Relaxed crystal structures

RhSe2 (Pnma), relaxed in r2SCAN:
{"group": "Pnma", "cell": {"a": 21.113, "b": 3.729, "c": 5.994}, "sites": [["Rh", "4c", 0.0756, 0.25, 0.0743], ["Rh", "4c", 0.3052, 0.25, 0.0556], ["Se", "4c", 0.1215, 0.25, 0.4525], ["Se", "4c", 0.2634, 0.25, 0.6788], ["Se", "4c", 0.3597, 0.25, 0.4298], ["Se", "4c", 0.4926, 0.25, 0.7236]]}

NdSe2 (P21/c), relaxed in r2SCAN:
{"group": "P2_1/c", "cell": {"a": 8.516, "b": 4.201, "c": 8.428, "beta": 90.15}, "sites": [["Nd", "4e", 0.2253, 0.2199, 0.3732], ["Se", "4e", 0.1316, 0.7427, 0.1254], ["Se", "4e", 0.4976, 0.6799, 0.3827]]}

PbSe2 (I4/mcm), relaxed in r2SCAN:
{"group": "I4/mcm", "cell": {"a": 6.477, "c": 7.804}, "sites": [["Pb", "4a", 0, 0, 0.25], ["Se", "8h", 0.1298, 0.6298, 0]]}

OsSe2 (Pa-3), relaxed in r2SCAN:
{"group": "Pa-3", "cell": {"a": 5.976}, "sites": [["Os", "4a", 0, 0, 0], ["Se", "8c", 0.3784, 0.3784, 0.3784]]}

NiSe2 (Pnnm), relaxed in r2SCAN:
{"group": "Pnnm", "cell": {"a": 4.946, "b": 6.053, "c": 3.741}, "sites": [["Ni", "2a", 0, 0, 0], ["Se", "4g", 0.1948, 0.3817, 0]]}

TbSe2 (P4/nmm), relaxed in r2SCAN:
{"group": "P4/nmm", "origin": 2, "cell": {"a": 4.074, "c": 8.313}, "sites": [["Tb", "2c", 0.25, 0.25, 0.2731], ["Se", "2a", 0.75, 0.25, 0], ["Se", "2c", 0.25, 0.25, 0.6309]]}

TbSe2 (P21/c), relaxed in r2SCAN:
{"group": "P2_1/c", "cell": {"a": 8.283, "b": 4.089, "c": 8.254, "beta": 90.17}, "sites": [["Tb", "4e", 0.2259, 0.2208, 0.3735], ["Se", "4e", 0.1302, 0.7423, 0.1254], ["Se", "4e", 0.4975, 0.687, 0.3808]]}
